Relaxed structures from a DFT study of interstitial H in amorphous In-Si oxide (In:Si = 5:1)

They can include metastable forms and reference structures, such as a clean host or a free molecule. Learned potentials proposed many of the starting structures, and made any amorphous part.

A periodic cell (HIn50O95Si10, charge +1), relaxed in r2SCAN:
156
Lattice="12.6622 0 0 0 12.6622 0 0 0 12.6622" pbc="T T T"
O 2.961 7.266 0.018
O 8.154 2.383 0.075
O 0.475 2.828 0.051
O 7.984 6.17 0.065
Si 11.713 6.584 0.06
Si 11.506 2.579 0.176
O 0.156 5.412 0.159
O 11.115 1.009 0.346
O 9.166 8.472 0.292
O 1.725 9.89 0.295
O 4.966 12.074 0.347
O 5.27 9.377 0.414
O 1.194 0.076 0.498
O 11.63 10.644 0.665
O 9.081 11.841 0.682
O 5.734 2.554 0.763
In 7.016 11.269 0.83
In 3.981 3.883 0.902
O 5.58 5.328 0.894
O 3.075 1.957 1.039
In 3.553 10.6 0.976
Si 7.229 2.193 1.415
O 2.391 5.139 1.468
Si 2.704 6.742 1.521
O 11.067 6.822 1.543
O 11.194 3.382 1.584
In 0.219 9.047 1.568
O 6.959 0.638 1.814
In 8.896 7.092 1.801
In 4.731 0.864 1.938
In 0.544 4.249 1.918
In 10.83 12.298 1.875
In 1.512 0.922 2.357
O 1.485 7.451 2.37
In 5.546 8.44 2.38
O 7.685 3.338 2.46
O 6.914 10.1 2.505
O 3.966 6.928 2.579
O 3.125 12.227 2.668
O 3.792 9.632 2.768
O 4.454 4.152 2.94
In 6.299 4.956 2.854
O 7.057 6.924 2.862
O 9.453 1.362 3.102
O 12.349 0.258 3.153
In 9.802 3.409 3.223
O 1.524 2.84 3.312
O 9.589 5.441 3.406
O 9.504 11.564 3.363
O 12.095 9.087 3.466
O 12.649 5.223 3.663
In 11.424 6.839 3.693
O 5.007 1.643 3.81
O 9.54 7.919 3.795
Si 8.896 0.246 4.132
In 10.19 9.82 4.255
In 3.377 10.835 4.348
In 3.583 3.109 4.431
In 2.783 6.907 4.367
In 6.84 10.596 4.482
O 7.358 12.658 4.54
O 5.672 8.816 4.571
O 7.138 4.763 4.756
O 11.071 2.908 4.978
In 8.439 6.415 4.957
In 11.732 0.587 5.124
In 0.522 3.764 5.052
O 2.456 4.91 5.173
O 2.326 8.884 5.196
O 11.493 11.059 5.418
In 0.332 9.653 5.548
O 8.55 10.092 5.529
O 5.077 11.374 5.499
O 9.683 0.421 5.58
In 5.606 0.874 5.619
O 4.575 6.719 5.636
O 1.931 11.776 5.553
O 0.82 1.557 5.689
O 11.905 7.658 5.673
O 3.398 1.435 5.867
Si 5.611 7.943 5.917
O 7.155 2.468 6.15
O 4.943 3.822 6.053
Si 6.567 3.999 6.08
Si 2.061 0.607 6.229
O 7.159 7.513 6.292
O 10.052 5.885 6.375
Si 10.927 7.158 6.903
In 9.352 11.39 6.927
In 10.61 3.43 6.976
O 12.616 4.214 7.014
In 3.732 5.259 7.025
O 7.092 4.958 7.232
O 5.04 8.81 7.178
O 9.985 8.428 7.327
In 2.756 8.79 7.337
O 2.334 6.796 7.428
O 5.98 0.324 7.614
O 0.767 9.64 7.617
In 5.369 10.953 7.698
O 1.828 0.569 7.852
O 11.643 1.676 7.857
In 8.03 8.455 7.968
O 7.608 10.488 7.993
In 7.572 1.798 8.107
O 2.471 3.913 8.136
O 10.957 11.059 8.168
O 11.835 7.029 8.266
O 3.35 10.514 8.304
O 8.878 0.24 8.431
In 0.801 2.513 8.416
In 0.812 5.72 8.383
O 9.297 3.246 8.537
In 11.673 9.247 8.924
O 4.7 5.337 9.036
In 1.649 11.468 9.056
In 11.002 0.204 9.17
O 6.225 2.932 9.235
In 6.899 5.034 9.224
In 3.878 3.304 9.617
O 12.42 4.318 9.665
O 8.796 5.758 9.712
H 3.671 9.277 9.693
O 7.311 8.019 9.808
O 5.673 10.829 9.848
In 7.854 11.506 9.84
In 10.335 4.453 10.145
O 0.154 12.565 10.186
O 1.828 2.559 10.266
O 1.706 6.391 10.299
O 10.151 9.042 10.337
O 0.645 9.839 10.297
O 3.72 8.617 10.423
In 3.826 6.354 10.727
O 9.864 11.999 10.739
O 4.386 1.739 10.95
O 2.76 12.032 10.882
In 4.83 12.367 10.886
O 7.115 0.503 10.961
In 8.998 7.378 11.08
In 5.942 9.021 11.117
In 6.401 2.438 11.323
In 1.171 4.412 11.271
O 6.549 4.514 11.264
In 1.653 8.332 11.362
O 10.621 2.895 11.505
O 3.378 4.396 11.511
O 5.683 6.907 11.51
O 10.703 6.151 11.55
O 7.599 10.359 11.63
In 2.225 1.269 11.819
In 0.422 11.337 11.893
In 9.212 0.82 12.002
In 9.824 10.211 12.1
Si 6.497 5.748 12.317
O 12.491 7.99 12.419

A periodic cell (HIn50O95Si10, charge +1), relaxed in HSE06:
156
Lattice="12.6622 0 0 0 12.6622 0 0 0 12.6622" pbc="T T T"
O 2.955 7.253 0.023
O 8.14 2.37 0.068
O 0.453 2.851 0.07
O 7.979 6.178 0.051
Si 11.706 6.583 0.063
Si 11.485 2.612 0.189
O 0.154 5.419 0.17
O 9.162 8.477 0.279
O 1.741 9.891 0.312
O 11.076 1.047 0.357
O 5.256 9.344 0.423
O 4.966 12.053 0.359
O 1.158 0.11 0.462
O 11.643 10.647 0.639
O 9.094 11.832 0.68
O 5.728 2.546 0.758
In 7.029 11.287 0.837
In 3.981 3.89 0.903
O 5.584 5.32 0.879
O 3.08 1.959 1.021
In 3.574 10.569 0.996
Si 7.222 2.195 1.412
O 2.393 5.137 1.488
Si 2.705 6.738 1.527
O 11.031 6.796 1.532
O 11.186 3.403 1.602
In 0.231 9.043 1.568
O 6.951 0.643 1.812
In 8.882 7.103 1.784
In 10.854 12.289 1.843
In 4.725 0.865 1.923
In 0.54 4.256 1.924
In 1.52 0.934 2.319
O 1.5 7.457 2.374
In 5.554 8.445 2.39
O 7.682 3.339 2.451
O 6.891 10.131 2.505
O 3.969 6.933 2.58
O 3.112 12.227 2.632
In 6.31 4.957 2.837
O 7.047 6.924 2.821
O 3.814 9.647 2.802
O 4.48 4.127 2.929
O 12.372 0.245 3.108
O 9.455 1.375 3.124
In 9.809 3.412 3.24
O 1.518 2.833 3.313
O 9.575 5.436 3.423
O 12.071 9.038 3.433
O 9.556 11.573 3.355
O 12.633 5.223 3.66
In 11.387 6.821 3.677
O 4.96 1.605 3.808
O 9.514 7.921 3.782
Si 8.936 0.24 4.139
In 10.195 9.81 4.244
In 3.379 10.88 4.338
In 3.58 3.122 4.424
In 2.802 6.906 4.361
In 6.848 10.604 4.48
O 5.717 8.807 4.573
O 7.403 12.655 4.562
O 7.115 4.794 4.756
O 11.074 2.926 4.985
In 0.505 3.764 5.044
In 8.438 6.42 4.966
In 11.788 0.484 5.075
O 2.45 4.925 5.163
O 2.314 8.857 5.201
O 11.554 11.008 5.365
In 0.322 9.563 5.543
O 8.568 10.119 5.515
O 5.088 11.378 5.478
O 1.969 11.807 5.549
O 9.752 0.391 5.575
In 5.608 0.874 5.601
O 0.789 1.533 5.702
O 4.562 6.744 5.66
O 11.854 7.665 5.657
O 3.382 1.483 5.876
Si 5.615 7.953 5.925
O 4.924 3.851 6.033
O 7.122 2.485 6.14
Si 6.544 4.019 6.072
Si 2.066 0.627 6.234
O 7.157 7.517 6.313
O 10.014 5.925 6.379
Si 10.898 7.176 6.907
In 9.318 11.398 6.941
In 10.651 3.361 6.985
O 12.633 4.196 7.016
In 3.718 5.257 7.034
O 7.054 4.962 7.236
O 5.04 8.838 7.168
In 2.748 8.785 7.328
O 9.972 8.441 7.366
O 2.345 6.792 7.475
O 5.984 0.317 7.579
O 0.76 9.613 7.603
In 5.356 10.964 7.701
O 1.84 0.576 7.856
O 11.661 1.694 7.96
In 8.016 8.464 7.977
O 7.599 10.493 8.004
In 7.576 1.803 8.076
O 10.941 11.058 8.141
O 2.48 3.903 8.152
O 11.837 7.039 8.242
O 3.342 10.502 8.293
O 8.861 0.245 8.426
In 0.823 2.522 8.428
In 0.798 5.73 8.389
O 9.306 3.261 8.505
In 11.685 9.263 8.922
O 4.698 5.302 9.052
In 1.677 11.474 9.063
In 11.004 0.173 9.175
O 6.275 2.907 9.245
In 6.912 4.986 9.225
In 3.858 3.32 9.644
O 12.419 4.348 9.67
O 8.78 5.745 9.736
H 3.675 9.244 9.702
O 7.355 8.08 9.839
In 7.829 11.517 9.848
O 5.66 10.84 9.851
In 10.336 4.459 10.134
O 0.148 12.495 10.171
O 1.81 2.57 10.288
O 1.711 6.386 10.309
O 0.681 9.814 10.296
O 3.732 8.603 10.438
O 10.201 9.047 10.361
In 3.827 6.345 10.726
O 9.833 12.017 10.732
O 4.392 1.744 10.928
O 2.772 12.057 10.877
In 4.837 12.37 10.91
O 7.086 0.487 10.99
In 9.016 7.383 11.075
In 5.948 9.022 11.133
In 6.401 2.431 11.322
In 1.154 4.423 11.28
O 6.544 4.502 11.263
In 1.654 8.311 11.373
O 10.611 2.942 11.523
O 3.36 4.401 11.523
O 10.718 6.166 11.533
O 5.687 6.897 11.486
O 7.583 10.38 11.645
In 2.23 1.274 11.811
In 0.457 11.314 11.888
In 9.202 0.812 12.019
In 9.823 10.211 12.093
Si 6.498 5.745 12.303
O 12.5 7.984 12.446

A periodic cell (HIn50O95Si10, charge -1), relaxed in r2SCAN:
156
Lattice="12.6622 0 0 0 12.6622 0 0 0 12.6622" pbc="T T T"
Si 11.678 6.548 0.012
O 2.934 7.254 0.015
O 8.137 2.281 0.129
O 0.488 2.791 0.128
O 0.077 5.337 0.124
O 7.941 6.178 0.082
Si 11.525 2.549 0.193
O 1.703 9.876 0.216
O 11.203 0.949 0.26
O 9.107 8.503 0.286
O 5.157 9.385 0.297
O 4.925 12.138 0.512
O 1.474 12.586 0.468
O 11.576 10.665 0.584
O 8.996 11.917 0.575
O 5.74 2.549 0.838
In 6.891 11.301 0.763
In 3.983 3.892 0.931
O 5.553 5.355 0.942
In 3.496 10.698 0.893
O 3.098 1.974 1.104
O 2.361 5.137 1.447
Si 7.23 2.147 1.472
Si 2.634 6.748 1.519
O 10.998 6.775 1.478
In 0.185 9.053 1.463
O 11.168 3.308 1.607
In 8.849 7.113 1.806
In 10.725 12.295 1.798
O 6.959 0.615 1.926
In 0.524 4.24 1.914
In 4.729 0.849 2.074
In 1.501 0.943 2.312
O 1.375 7.434 2.3
In 5.47 8.443 2.304
O 6.914 10.034 2.405
O 7.691 3.318 2.495
O 3.871 6.975 2.602
O 3.824 9.74 2.69
In 6.299 4.921 2.896
O 7.003 6.915 2.872
O 3.078 12.334 2.871
O 12.313 0.239 3.021
O 4.42 4.186 2.984
O 9.455 1.32 3.092
In 9.786 3.388 3.236
O 1.505 2.856 3.313
O 12.032 9.021 3.326
O 9.479 11.509 3.313
O 9.553 5.42 3.379
In 11.45 6.876 3.614
O 12.597 5.208 3.652
O 9.527 7.887 3.775
O 5.098 1.724 3.905
Si 8.912 0.194 4.119
In 10.258 9.779 4.206
In 6.867 10.561 4.371
In 3.353 10.785 4.379
In 3.575 3.103 4.471
In 2.784 6.945 4.455
O 5.634 8.812 4.575
O 7.393 12.625 4.604
O 7.141 4.689 4.81
In 8.449 6.373 4.947
In 11.773 0.49 5.015
O 11.035 2.894 4.967
In 0.487 3.756 5.048
O 2.353 8.905 5.141
O 2.431 4.91 5.202
O 8.574 10.044 5.432
O 11.594 10.971 5.357
O 5.138 11.365 5.442
O 9.766 0.321 5.526
O 1.843 11.73 5.548
O 0.792 1.528 5.587
O 4.612 6.653 5.622
In 5.621 0.862 5.696
O 11.91 7.715 5.651
In 0.481 9.65 5.702
O 3.361 1.367 5.859
Si 5.62 7.893 5.895
O 4.921 3.799 6.12
Si 1.995 0.57 6.194
Si 6.553 3.965 6.16
O 7.123 2.426 6.308
O 10.065 5.897 6.348
O 7.181 7.5 6.258
Si 10.944 7.166 6.868
In 9.395 11.259 6.871
In 10.618 3.375 6.979
O 12.567 4.226 6.992
In 3.69 5.254 7.054
O 5.078 8.701 7.221
O 7.081 4.967 7.276
O 9.977 8.411 7.32
O 2.335 6.844 7.421
In 5.508 10.78 7.538
O 5.926 0.244 7.734
O 1.657 0.539 7.794
O 0.897 9.584 7.767
O 11.638 1.669 7.857
In 8.045 8.338 8.014
In 2.965 8.74 7.993
O 7.654 10.39 7.953
O 3.407 10.822 8.049
O 11.058 10.969 8.071
O 8.918 0.143 8.248
O 2.345 3.979 8.197
O 11.847 7.019 8.238
In 7.64 1.79 8.307
In 0.821 5.675 8.387
H 3.827 1.586 8.517
In 0.776 2.469 8.523
O 9.329 3.234 8.574
In 1.503 11.399 8.95
O 4.656 5.301 9.03
In 11.639 9.175 8.981
In 10.964 0.128 9.067
O 6.189 2.96 9.267
In 6.823 5.025 9.276
In 4.391 0.037 9.472
In 3.886 3.208 9.564
O 12.391 4.242 9.677
O 8.735 5.773 9.702
O 5.64 10.988 9.73
O 7.196 8.033 9.814
In 7.775 11.55 9.781
In 10.312 4.463 10.146
O 3.564 8.41 10.09
O 0.073 12.55 10.129
O 1.627 6.299 10.325
O 10.033 9.001 10.291
O 0.55 9.824 10.334
O 1.844 2.473 10.353
O 7.603 0.912 10.482
O 2.741 12.047 10.604
In 3.785 6.319 10.721
O 9.861 11.922 10.654
O 4.492 1.603 10.99
In 5.719 9.12 10.963
In 8.89 7.374 11.107
In 1.19 4.327 11.287
O 6.538 4.48 11.331
In 1.675 8.319 11.306
In 6.389 2.374 11.381
O 10.602 2.897 11.546
O 3.405 4.34 11.512
O 10.649 6.155 11.501
O 5.649 6.9 11.507
O 7.494 10.419 11.56
In 9.307 0.889 11.845
In 2.552 1.148 11.834
In 0.376 11.398 11.855
In 9.718 10.235 12.042
Si 6.446 5.752 12.336
O 12.477 7.935 12.357

A periodic cell (HIn50O95Si10, charge -1), relaxed in HSE06:
156
Lattice="12.6622 0 0 0 12.6622 0 0 0 12.6622" pbc="T T T"
Si 11.666 6.544 0.005
O 2.951 7.243 0.003
O 8.115 2.252 0.147
O 0.456 2.819 0.135
O 0.076 5.347 0.127
O 7.949 6.172 0.065
Si 11.494 2.587 0.207
O 1.723 9.88 0.245
O 11.162 0.992 0.275
O 9.067 8.518 0.274
O 5.161 9.35 0.312
O 1.424 12.637 0.397
O 4.931 12.107 0.536
O 11.581 10.659 0.556
O 9.007 11.917 0.579
O 5.731 2.525 0.843
In 6.908 11.327 0.788
In 3.984 3.885 0.916
O 5.565 5.323 0.91
In 3.532 10.652 0.927
O 3.095 1.972 1.075
O 2.371 5.135 1.442
O 10.939 6.735 1.446
Si 7.214 2.131 1.491
Si 2.658 6.744 1.506
In 0.195 9.039 1.467
O 11.155 3.335 1.625
In 8.816 7.12 1.786
In 10.746 12.285 1.769
In 0.53 4.242 1.908
O 6.943 0.607 1.959
In 4.71 0.845 2.059
In 1.505 0.95 2.251
O 1.423 7.451 2.287
In 5.495 8.46 2.328
O 6.914 10.075 2.426
O 7.675 3.304 2.505
O 3.9 6.969 2.58
O 3.864 9.751 2.738
O 6.968 6.919 2.811
O 3.053 12.315 2.815
In 6.298 4.927 2.872
O 12.383 0.117 2.966
O 4.436 4.159 2.964
O 9.493 1.313 3.112
In 9.767 3.387 3.245
O 1.475 2.836 3.309
O 11.952 8.899 3.26
O 9.581 11.495 3.329
O 9.513 5.421 3.375
O 12.626 5.229 3.627
In 11.367 6.804 3.575
O 9.464 7.857 3.784
O 5.045 1.684 3.908
Si 9.046 0.179 4.162
In 10.243 9.711 4.197
In 2.816 6.928 4.41
In 6.886 10.598 4.383
In 3.317 10.829 4.377
In 3.557 3.131 4.461
O 5.689 8.83 4.595
O 7.535 12.625 4.702
O 7.105 4.713 4.802
In 12.026 0.077 4.981
O 10.946 3.117 4.988
In 0.407 3.747 5.029
In 8.449 6.344 4.983
O 2.352 8.884 5.079
O 2.424 4.933 5.184
O 11.686 10.728 5.345
O 8.592 10.058 5.433
O 5.138 11.399 5.413
O 9.997 0.251 5.509
O 1.809 11.838 5.498
O 0.686 1.525 5.611
O 4.602 6.689 5.636
O 11.857 7.63 5.649
In 5.645 0.879 5.679
In 0.483 9.372 5.755
O 3.309 1.473 5.862
Si 5.628 7.911 5.908
O 4.9 3.834 6.104
Si 1.969 0.654 6.196
Si 6.526 3.984 6.151
O 7.088 2.444 6.308
O 7.179 7.492 6.281
O 10.006 5.901 6.408
Si 10.902 7.151 6.905
In 9.351 11.29 6.876
In 10.627 3.347 7
O 12.591 4.201 7.01
In 3.666 5.269 7.048
O 5.096 8.723 7.231
O 7.065 4.965 7.272
O 9.962 8.407 7.362
O 2.332 6.861 7.451
In 5.476 10.805 7.532
O 5.884 0.257 7.712
O 1.656 0.576 7.794
O 0.897 9.556 7.788
O 7.628 10.425 7.947
O 11.62 1.733 8.018
In 8.016 8.38 8.003
O 3.381 10.785 8.004
O 11.024 10.977 8.046
In 2.991 8.722 8.059
O 8.898 0.174 8.229
O 2.347 4.015 8.223
O 11.849 7.033 8.24
In 7.65 1.828 8.306
In 0.813 5.689 8.399
H 3.826 1.637 8.517
In 0.779 2.518 8.533
O 9.309 3.269 8.568
In 1.531 11.411 8.928
O 4.663 5.302 9.025
In 11.646 9.205 8.99
In 10.961 0.111 9.072
O 6.193 2.955 9.268
In 6.829 5.002 9.267
In 4.427 0.098 9.471
In 3.881 3.237 9.572
O 12.385 4.289 9.696
O 8.712 5.775 9.727
O 5.626 11.015 9.717
O 7.246 8.127 9.838
In 7.749 11.577 9.782
In 10.302 4.473 10.145
O 3.588 8.408 10.116
O 0.065 12.452 10.107
O 1.646 6.307 10.33
O 10.085 9.016 10.331
O 0.595 9.789 10.337
O 1.829 2.497 10.363
O 7.6 0.928 10.482
O 2.77 12.09 10.541
O 9.828 11.942 10.644
In 3.802 6.318 10.718
O 4.497 1.629 10.995
In 5.742 9.139 10.985
In 8.903 7.388 11.1
In 1.183 4.347 11.291
O 6.555 4.465 11.319
In 1.679 8.297 11.325
In 6.393 2.379 11.389
O 3.401 4.35 11.507
O 10.663 6.175 11.469
O 5.675 6.884 11.473
O 10.571 2.935 11.564
O 7.47 10.475 11.572
In 2.547 1.151 11.797
In 0.395 11.353 11.844
In 9.297 0.893 11.852
In 9.706 10.244 12.041
Si 6.461 5.74 12.315
O 12.484 7.926 12.384

A periodic cell (In50O95Si10), relaxed in r2SCAN:
155
Lattice="12.6622 0 0 0 12.6622 0 0 0 12.6622" pbc="T T T"
Si 11.687 6.562 0.047
O 2.928 7.272 0.039
O 8.107 2.289 0.101
O 0.488 2.806 0.123
O 7.966 6.146 0.1
Si 11.527 2.554 0.211
O 0.095 5.36 0.168
O 11.193 0.959 0.289
O 9.105 8.487 0.306
O 5.187 9.376 0.337
O 1.704 9.9 0.251
O 4.92 12.141 0.479
O 1.4 12.646 0.476
O 11.574 10.67 0.624
O 9.001 11.928 0.607
O 5.71 2.521 0.775
In 6.899 11.312 0.789
In 3.521 10.675 0.913
In 3.986 3.898 0.966
O 5.578 5.331 0.965
O 3.096 1.975 1.078
Si 7.206 2.154 1.445
O 2.369 5.145 1.474
Si 2.652 6.756 1.544
O 11.005 6.783 1.511
In 0.199 9.069 1.507
O 11.182 3.315 1.629
In 8.858 7.099 1.831
In 10.734 12.314 1.836
O 6.94 0.627 1.923
In 0.529 4.245 1.944
In 4.712 0.838 2.069
In 1.494 0.949 2.328
O 1.408 7.447 2.349
In 5.497 8.449 2.346
O 6.931 10.051 2.431
O 7.67 3.32 2.469
O 3.9 6.977 2.612
O 3.85 9.748 2.725
In 6.315 4.926 2.929
O 7.017 6.915 2.912
O 3.063 12.319 2.86
O 4.439 4.183 3.003
O 12.319 0.252 3.075
O 9.448 1.339 3.12
O 1.515 2.852 3.34
In 9.784 3.392 3.25
O 9.551 5.418 3.4
O 12.05 9.022 3.373
O 9.487 11.528 3.35
In 11.449 6.873 3.647
O 12.608 5.215 3.68
O 9.538 7.887 3.808
O 5.068 1.7 3.906
Si 8.93 0.215 4.161
In 10.266 9.788 4.223
In 2.772 6.969 4.445
In 6.89 10.586 4.391
In 3.351 10.802 4.399
In 3.584 3.122 4.491
O 5.659 8.84 4.604
O 7.41 12.645 4.656
O 7.181 4.65 4.835
O 11.06 2.907 4.993
In 8.451 6.371 4.977
In 11.821 0.494 5.079
In 0.501 3.768 5.078
O 2.433 4.931 5.213
O 2.356 8.927 5.155
O 11.613 10.972 5.394
O 8.589 10.047 5.457
O 5.15 11.386 5.471
O 9.798 0.341 5.558
O 4.604 6.678 5.619
O 1.916 11.776 5.639
In 5.593 0.87 5.725
O 0.835 1.544 5.689
O 11.927 7.702 5.687
In 0.473 9.616 5.718
O 3.415 1.438 5.926
Si 5.615 7.909 5.914
O 4.934 3.839 6.128
Si 6.565 3.955 6.187
Si 2.07 0.614 6.274
O 7.167 7.49 6.295
O 7.077 2.39 6.357
O 10.072 5.901 6.379
Si 10.948 7.169 6.899
In 9.416 11.275 6.881
In 10.626 3.361 7
O 12.601 4.21 7.043
In 3.699 5.291 7.051
O 5.05 8.715 7.234
O 7.13 4.932 7.306
O 9.989 8.425 7.345
O 2.325 6.854 7.456
In 5.517 10.777 7.538
O 11.666 1.643 7.848
O 0.91 9.604 7.788
O 5.708 0.271 7.864
O 1.846 0.614 7.906
In 8.052 8.358 8.024
O 7.654 10.409 7.95
In 2.962 8.748 8.053
O 11.06 10.997 8.109
O 2.437 3.93 8.182
O 3.422 10.847 8.172
O 8.876 0.149 8.259
O 11.845 7.03 8.275
In 7.605 1.808 8.36
In 0.82 5.696 8.418
In 0.78 2.5 8.521
O 9.348 3.192 8.605
O 4.66 5.397 9.049
In 11.617 9.186 9.007
In 1.446 11.416 8.957
In 10.936 0.162 9.095
O 6.102 3.006 9.247
In 6.814 5.091 9.293
In 3.886 3.353 9.633
In 4.366 12.442 9.6
O 12.401 4.247 9.695
O 8.752 5.754 9.731
O 7.209 7.976 9.815
O 5.697 10.853 9.758
In 7.802 11.531 9.804
O 3.537 8.429 10.136
O 0.059 12.577 10.143
In 10.317 4.455 10.171
O 1.866 2.521 10.344
O 10.011 9.022 10.315
O 1.628 6.298 10.352
O 0.52 9.837 10.357
O 7.557 0.908 10.479
O 9.848 11.941 10.678
O 2.665 12.006 10.687
O 4.407 1.568 10.759
In 3.785 6.369 10.774
In 5.791 9.074 11.025
In 8.916 7.36 11.128
In 6.328 2.358 11.347
In 1.177 4.354 11.319
O 6.526 4.47 11.329
In 1.658 8.344 11.335
O 3.418 4.368 11.546
O 10.679 6.161 11.52
O 10.601 2.897 11.565
O 5.67 6.896 11.551
O 7.522 10.417 11.596
In 2.483 1.174 11.826
In 9.294 0.896 11.874
In 0.362 11.406 11.877
In 9.723 10.234 12.089
Si 6.468 5.727 12.36
O 12.483 7.954 12.401

A periodic cell (HIn50O95Si10, charge +1), relaxed in r2SCAN:
156
Lattice="12.6622 0 0 0 12.6622 0 0 0 12.6622" pbc="T T T"
O 8.123 2.373 0.049
O 0.461 2.78 0.036
O 7.921 6.173 0.041
Si 11.689 6.563 0.03
O 2.91 7.266 0.012
O 0.092 5.356 0.146
Si 11.497 2.537 0.17
O 11.124 0.959 0.341
O 9.123 8.452 0.283
O 5.167 9.382 0.329
O 1.687 9.877 0.26
O 4.915 12.083 0.333
O 1.26 0.014 0.51
O 5.709 2.563 0.738
O 11.579 10.623 0.66
O 9.037 11.822 0.684
In 6.958 11.275 0.781
In 3.948 3.887 0.876
O 5.529 5.351 0.881
O 3.055 1.951 1.025
In 3.48 10.629 0.978
Si 7.195 2.193 1.395
O 2.354 5.132 1.45
Si 2.663 6.736 1.518
O 11.047 6.824 1.513
In 0.195 9.009 1.526
O 11.178 3.339 1.574
O 6.928 0.637 1.787
In 8.876 7.073 1.795
In 4.703 0.866 1.93
In 0.517 4.239 1.912
In 10.81 12.268 1.885
In 5.489 8.43 2.33
In 1.509 0.906 2.367
O 7.666 3.329 2.442
O 1.438 7.431 2.369
O 6.846 10.091 2.443
O 3.921 6.924 2.588
O 3.756 9.617 2.74
O 3.126 12.22 2.706
In 6.278 4.962 2.828
O 7.02 6.94 2.831
O 4.439 4.142 2.911
O 9.457 1.336 3.099
O 12.345 0.23 3.152
In 9.786 3.4 3.21
O 1.508 2.835 3.295
O 9.553 5.437 3.37
O 12.086 9.06 3.42
O 9.528 11.525 3.385
O 12.583 5.202 3.653
In 11.439 6.875 3.666
O 5.013 1.665 3.787
O 9.533 7.919 3.792
Si 8.919 0.219 4.136
In 10.27 9.792 4.296
In 3.576 3.112 4.415
In 2.776 6.969 4.417
In 6.884 10.567 4.421
In 3.391 10.758 4.384
O 7.376 12.639 4.517
O 5.644 8.83 4.572
O 7.112 4.794 4.735
In 8.428 6.431 4.939
O 11.063 2.887 4.958
In 0.517 3.762 5.033
In 11.758 0.561 5.135
O 2.445 4.908 5.142
O 2.386 8.903 5.276
O 8.576 10.093 5.52
O 11.574 11.021 5.465
O 5.122 11.375 5.46
O 9.708 0.384 5.585
In 5.631 0.886 5.572
O 1.958 11.752 5.59
O 0.846 1.546 5.658
O 4.569 6.725 5.671
O 11.912 7.741 5.677
In 0.467 9.673 5.683
O 3.418 1.421 5.866
Si 5.586 7.963 5.928
O 4.944 3.815 6.037
O 7.175 2.485 6.107
Si 6.565 4.011 6.057
Si 2.077 0.6 6.225
O 10.045 5.957 6.346
O 7.142 7.54 6.29
Si 10.928 7.213 6.885
In 9.407 11.35 6.941
In 10.613 3.384 6.953
O 12.589 4.202 6.988
In 3.689 5.223 6.997
O 7.107 4.954 7.216
O 5.029 8.846 7.204
O 9.992 8.485 7.338
O 2.264 6.747 7.366
O 6.04 0.335 7.562
In 5.526 10.968 7.579
O 1.8 0.565 7.845
O 11.642 1.62 7.796
O 0.904 9.66 7.764
In 2.872 8.645 7.851
In 8.041 8.41 7.983
O 7.649 10.461 8.011
In 7.603 1.809 8.063
O 2.441 3.863 8.103
O 11.025 11.072 8.192
O 11.825 7.06 8.256
O 3.407 10.72 8.311
O 8.878 0.218 8.426
In 0.774 2.493 8.407
In 0.758 5.685 8.373
O 9.315 3.206 8.517
O 4.659 5.294 8.998
In 11.639 9.23 8.974
In 1.495 11.5 9.048
In 10.964 0.234 9.188
O 6.264 2.913 9.22
In 6.851 5.033 9.206
H 3.807 10.519 9.183
In 3.833 3.302 9.61
O 12.357 4.243 9.631
O 8.761 5.728 9.7
O 7.25 7.966 9.784
O 5.58 10.798 9.787
In 7.846 11.502 9.845
O 3.441 8.399 10
In 10.297 4.421 10.144
O 0.105 12.64 10.239
O 1.803 2.541 10.256
O 1.578 6.297 10.291
O 10.055 9.036 10.318
O 0.54 9.884 10.342
In 3.743 6.356 10.668
O 9.831 11.991 10.747
O 2.748 12.022 10.806
O 4.368 1.747 10.927
In 4.827 12.38 10.877
O 7.041 0.457 10.973
In 5.857 9.006 11.04
In 8.944 7.348 11.081
O 6.479 4.523 11.245
In 6.385 2.439 11.298
In 1.124 4.38 11.254
In 1.652 8.337 11.295
O 10.592 2.844 11.505
O 3.343 4.396 11.489
O 10.665 6.133 11.528
O 5.606 6.917 11.481
O 7.536 10.333 11.595
In 2.207 1.248 11.802
In 0.356 11.348 11.92
In 9.202 0.807 12.026
In 9.772 10.189 12.105
Si 6.428 5.764 12.291
O 12.485 7.953 12.368
